Relaxed structures from a DFT study of MoOCl4 adsorbed on Si-terminated Mo5Si3(110)

They can include metastable forms and reference structures, such as a clean host or a free molecule. Learned potentials proposed many of the starting structures, and made any amorphous part.

A slab (Cl4Mo31OSi24), relaxed in rev-vdW-DF2 with the first 21 atoms held:
60
Lattice="10.0396 0 0 -0.743 10.012 0 0 0 25" pbc="T T F"
Si 9.141 0.834 6
Si 7.344 2.503 6
Si 5.547 4.172 6
Si 3.75 5.84 6
Si 1.953 7.509 6
Si 0.156 9.178 6
Mo 6.842 0.161 7.01
Mo 1.4 1.508 7.01
Mo 3.248 3.498 7.01
Mo 7.846 4.845 7.01
Mo -0.346 6.835 7.01
Mo 4.251 8.183 7.01
Si 4.121 0.834 7.129
Si 0.527 4.172 7.129
Si 6.973 7.509 7.129
Mo 8.93 2.409 8.058
Mo 5.758 2.597 8.058
Mo 5.335 5.746 8.058
Mo 2.164 5.935 8.058
Mo 1.741 9.083 8.058
Mo 8.61 9.272 8.058
Mo 5.005 0.002 9.439
Si 0.777 0.836 9.37
Si 7.48 0.824 9.401
Mo 3.235 1.65 9.409
Mo 1.407 3.352 9.406
Si 3.872 4.178 9.371
Si 7.22 4.169 9.382
Mo -0.367 4.996 9.438
Mo 7.855 6.675 9.424
Si 0.283 7.519 9.377
Si 3.618 7.508 9.38
Mo 6.077 8.331 9.427
Mo 5.756 2.571 10.711
Mo 2.127 5.933 10.719
Mo 8.652 9.293 10.723
Mo 8.904 2.441 10.772
Mo 5.338 5.754 10.762
Mo 1.772 9.058 10.792
Mo 1.401 1.517 11.712
Mo 3.238 3.491 11.705
Si 6.969 7.545 11.733
Si 4.061 0.884 11.787
Si 0.567 4.114 11.796
Mo 7.837 4.846 11.819
Mo -0.337 6.76 11.776
Mo 4.246 8.184 11.805
Mo 6.788 0.153 11.866
Si 9.201 0.9 12.795
Si 7.249 2.505 12.766
Si 5.499 4.152 12.766
Si 3.717 5.802 12.768
Si 1.958 7.418 12.794
Si 0.257 9.302 12.88
Cl 8.609 6.115 13.888
Mo 7.932 8.614 13.899
Cl 5.319 9.047 13.953
O -0.134 8.756 14.389
Cl 8.752 0.931 14.996
Cl 7.536 8.039 16.139

A slab (Cl4Mo31OSi24, net moment 1 μB), relaxed in rev-vdW-DF2 with the first 21 atoms held:
60
Lattice="10.0396 0 0 -0.743 10.012 0 0 0 25" pbc="T T F"
Si 9.141 0.834 6
Si 7.344 2.503 6
Si 5.547 4.172 6
Si 3.75 5.84 6
Si 1.953 7.509 6
Si 0.156 9.178 6
Mo 6.842 0.161 7.01
Mo 1.4 1.508 7.01
Mo 3.248 3.498 7.01
Mo 7.846 4.845 7.01
Mo -0.346 6.835 7.01
Mo 4.251 8.183 7.01
Si 4.121 0.834 7.129
Si 0.527 4.172 7.129
Si 6.973 7.509 7.129
Mo 8.93 2.409 8.058
Mo 5.758 2.597 8.058
Mo 5.335 5.746 8.058
Mo 2.164 5.935 8.058
Mo 1.741 9.083 8.058
Mo 8.61 9.272 8.058
Mo 5.009 0.004 9.377
Si 0.781 0.839 9.374
Si 7.461 0.848 9.372
Mo 3.239 1.663 9.429
Mo 1.422 3.354 9.441
Si 3.885 4.177 9.438
Si 7.192 4.171 9.393
Mo -0.359 4.982 9.421
Mo 7.853 6.69 9.426
Si 0.278 7.508 9.377
Si 3.629 7.485 9.381
Mo 6.099 8.326 9.419
Mo 8.98 2.405 10.721
Mo 1.732 9.136 10.713
Mo 8.592 9.27 10.726
Mo 5.742 2.566 10.789
Mo 5.348 5.765 10.84
Mo 2.131 5.923 10.769
Mo 6.856 0.141 11.713
Si 4.226 0.754 11.705
Mo 7.9 4.851 11.723
Mo -0.376 6.824 11.723
Mo 4.256 8.254 11.694
Mo 1.36 1.534 11.799
Si 0.511 4.197 11.825
Si 6.967 7.512 11.843
Mo 3.19 3.534 11.924
Si 7.45 2.527 12.722
Si 1.941 7.622 12.708
Si 9.123 0.814 12.806
Si 5.599 4.12 12.795
Si 3.721 5.97 12.783
Si 0.115 9.162 12.756
Cl 2.643 2 13.922
O 3.555 5.957 14.475
Mo 2.944 4.225 14.818
Cl 0.693 4.724 14.767
Cl 5.511 3.833 14.993
Cl 2.903 3.242 16.897
